Relaxed surfaces of TiW5N24Si12Na (Pm)

Miller indices refer to the conventional cell with roughly a = 5.0 Å, b = 8.7 Å, c = 11.2 Å, beta = 98.5°. A slab's termination, or an adsorbate's site, needn't be the most stable one. Unless it was free, the lattice is the bulk crystal's, which may come from another functional.

A (011) slab (48 N, 2 Na, 24 Si, 2 Ti and 10 W atoms), relaxed in r2SCAN+rVV10 with the first 52 atoms held:
86
Lattice="5.0159 0 0 1.7285 14.0514 0 0 0 31.6699" pbc="T T F"
Na 5.003 1.077 11.822
W 2.498 8.056 11.859
N 5.859 12.601 11.995
N 1.666 9.936 12.224
Si 4.176 12.164 12.312
Si 1.671 4.817 12.567
N 4.172 7.075 12.631
N 3.345 4.419 12.869
W 5.008 8.953 12.99
N 3.321 13.487 13.113
N 4.179 10.814 13.362
Si 1.668 12.992 13.503
Si 4.177 5.714 13.701
N 1.662 7.965 13.773
N 0.832 5.313 14.016
W 2.521 9.834 14.127
N 4.131 0.314 14.238
N 1.691 11.68 14.534
Si 4.176 13.954 14.588
Si 1.671 6.604 14.84
N 4.185 8.879 14.88
N 3.345 6.218 15.155
Ti 5.037 10.74 15.274
N 1.614 1.224 15.384
Si 4.961 0.824 15.708
N 4.179 12.616 15.652
Si 4.179 7.549 15.929
N 1.698 9.771 16.036
N 5.847 7.106 16.309
W 2.521 11.641 16.424
N 4.122 2.117 16.53
Si 2.447 1.725 16.839
N 1.666 13.515 16.774
Si 1.688 8.444 17.08
N 4.185 10.684 17.175
N 3.364 7.996 17.432
W 5.008 12.539 17.548
N 1.614 3.021 17.668
N 2.441 0.363 17.91
Si 4.961 2.612 17.981
Si 4.179 9.351 18.221
N 1.662 11.545 18.324
Na 5.003 6.448 18.65
N 5.847 8.878 18.562
W 2.498 13.427 18.687
N 4.131 3.92 18.823
N 4.953 1.255 19.052
Si 2.447 3.483 19.14
Si 1.671 10.188 19.395
N 4.172 12.445 19.459
N 3.345 9.79 19.697
W 3.279 0.273 19.818
N 5.821 9.095 7.453
Si 4.341 8.701 7.981
N 3.946 7.215 8.634
N 3.324 9.952 8.598
Si 1.646 9.541 8.813
W 2.538 6.349 9.613
N 5.851 10.823 9.738
N 1.639 8.162 9.948
Si 4.183 10.435 10.035
N 3.958 5.161 10.19
W 5.017 7.115 10.636
N 3.339 11.717 10.854
N 4.178 9.015 11.06
Si 1.674 11.293 11.162
Si 4.369 4.233 11.496
N 1.641 6.183 11.472
N 0.811 3.545 11.796
N 1.575 4.783 19.819
Si 5.191 4.035 20.213
N 2.407 2.141 20.259
Si 4.177 11.078 20.524
N 1.654 13.329 20.596
N 5.842 10.663 20.821
W 0.733 1.153 21.01
N 4.862 3.061 21.479
Si 1.679 11.921 21.654
N 2.401 0.189 21.753
N 3.348 11.561 21.941
Ti 3.396 1.958 22.115
Si 4.17 12.847 22.867
N 4.856 1.056 22.962
N 5.845 12.411 23.082
Si 1.878 13.646 23.686
N 3.34 13.234 24.254

A (121) slab (96 N, 4 Na, 48 Si, 4 Ti and 20 W atoms), relaxed in r2SCAN+rVV10 with the first 84 atoms held:
172
Lattice="12.9407 0 0 -5.2283 12.197 0 0 0 29.4178" pbc="T T F"
N 1.682 7.227 11.782
N 8.94 9.303 11.855
N 7.917 5.402 12.022
Si 0.406 11.469 11.99
N 3.197 9.591 12.147
W 3.788 11.567 12.071
Si 10.693 3.503 12.159
N 0.386 9.726 12.285
N 7.651 11.813 12.361
Si 4.297 1.799 12.489
N 6.574 7.923 12.535
W 7.712 1.88 12.569
N 1.863 12.103 12.621
Si 9.388 6.039 12.672
N 4.296 0.068 12.828
N 11.556 2.153 12.861
Si 2.985 4.324 12.992
N 5.776 2.424 13.128
W 6.411 4.413 13.082
N 5.268 10.483 13.053
Si 8.022 8.542 13.16
N 2.988 2.605 13.318
N 10.257 4.691 13.364
N 9.188 0.811 13.535
Si 1.683 6.863 13.508
N 4.467 4.954 13.631
W 5.098 6.942 13.591
Na -3.173 11.005 13.583
Si 6.713 11.095 13.674
N 1.687 5.145 13.825
N 8.942 7.23 13.868
Si 0.406 9.406 14.023
N 7.917 3.339 14.056
N 3.162 7.493 14.142
W 3.788 9.486 14.123
Si 10.637 1.426 14.162
N 0.374 7.68 14.327
N 7.651 9.772 14.373
N 6.604 5.872 14.562
Si -0.829 11.971 14.563
Ti 2.474 12.033 14.625
Si 9.388 3.979 14.701
N 1.863 10.027 14.666
N -0.932 10.232 14.831
N 11.554 0.111 14.904
Si 3.02 2.277 15.039
W 6.403 2.375 15.12
N 5.303 8.407 15.071
N 5.812 0.399 15.196
Si 8.079 6.508 15.208
N 3 0.534 15.334
N 10.265 2.621 15.41
Si 1.683 4.803 15.538
W 5.098 4.885 15.618
N 3.959 10.928 15.584
N 4.477 2.91 15.67
Si 6.774 9.043 15.721
N 1.682 3.073 15.877
N 8.942 5.158 15.91
Si 0.371 7.329 16.041
N 7.882 1.291 16.102
W 3.796 7.418 16.131
N 3.162 5.429 16.177
Si 5.408 11.547 16.209
N 0.374 5.61 16.367
N 7.643 7.696 16.413
Na -0.559 1.813 16.632
N 6.574 3.816 16.584
Si -0.931 9.868 16.557
W 2.483 9.947 16.64
Si 9.327 1.903 16.723
N 1.853 7.959 16.68
N -0.927 8.15 16.873
N 6.327 10.235 16.917
Si 3.02 0.214 17.072
N 5.303 6.344 17.105
W 6.403 0.294 17.172
Si 8.022 4.431 17.211
N 0.548 10.498 17.191
N 10.265 0.58 17.422
N -2.241 10.685 17.375
Si 1.785 2.779 17.612
N 3.989 8.877 17.611
Ti 5.089 2.841 17.674
Si 6.905 0.796 7.71
N 8.356 1.627 7.776
Si 5.555 3.528 7.824
N 1.557 11.376 7.76
W 9.046 3.369 8.122
N 5.592 1.769 8.24
Si 4.271 5.916 8.349
N 7.137 4.088 8.413
Ti 7.689 6.047 8.618
N 10.646 2.595 8.77
N 4.291 4.223 8.823
Si 2.908 8.377 8.804
N 5.779 6.641 8.913
W 6.312 8.625 9.119
N 9.261 4.991 9.349
N 2.976 6.695 9.29
Na -0.656 8.338 9.34
N 4.395 9.145 9.302
Si 1.65 10.985 9.375
W 5.075 11.019 9.594
N 1.652 9.261 9.762
Si 5.576 1.341 9.948
Si -1.051 2.897 9.859
N 7.947 7.583 9.867
W 9.063 1.386 9.965
Si -2.156 5.723 10.028
N 3.152 11.638 10.055
N 6.733 10.158 10.313
N 0.38 11.824 10.295
N -0.039 1.744 10.381
Si 4.285 3.867 10.484
W 7.719 3.985 10.507
Si -3.435 8.189 10.538
N 7.107 1.976 10.554
N 4.317 2.159 10.8
N -1.42 4.26 10.82
N 10.535 0.362 10.982
Si 2.996 6.393 10.986
W 6.419 6.496 11.021
N 5.799 4.506 11.091
Si 8.159 10.658 11.118
N 3.007 4.684 11.309
N -2.742 6.759 11.35
N 9.206 2.866 11.473
Si 1.728 8.943 11.492
Si 12.085 1.007 11.627
N 4.496 7.025 11.598
Ti 5.093 9.021 11.573
N 1.777 1.088 17.734
N 4.528 0.815 17.759
Si 6.823 6.996 17.798
N 8.902 3.087 17.876
Si 0.342 5.227 18.145
N 2.649 11.405 18.124
N 3.294 3.433 18.159
N 0.425 3.554 18.221
Si 5.493 9.528 18.304
W 3.856 5.341 18.379
N 7.687 5.64 18.389
Si -1.055 7.689 18.615
N 6.545 1.73 18.674
N 1.866 5.976 18.709
N -0.96 6.045 18.827
W 2.453 7.871 18.766
Si 4.178 12.052 18.773
N 6.351 8.192 18.917
Si -1.985 10.114 19
N 5.333 4.518 19.132
N 0.489 8.479 19.096
W 1.137 10.246 19.201
Si 8.055 2.473 19.318
N -2.308 8.569 19.319
N 5.007 10.722 19.426
N 4.033 6.89 19.578
W 5.217 0.579 19.731
Na 9.98 5.281 19.817
N -0.776 10.998 19.808
N 8.926 1.077 19.901
Si 6.865 4.96 19.898
N 2.665 9.351 20.069
N 7.829 3.696 20.379
Si 5.53 7.491 20.385
N 6.459 6.211 20.908
Si 4.145 9.995 20.875
N 6.455 0.484 21.06
Si 8.129 0.249 21.177
N 5.038 8.705 21.407
N 3.607 11.209 21.892
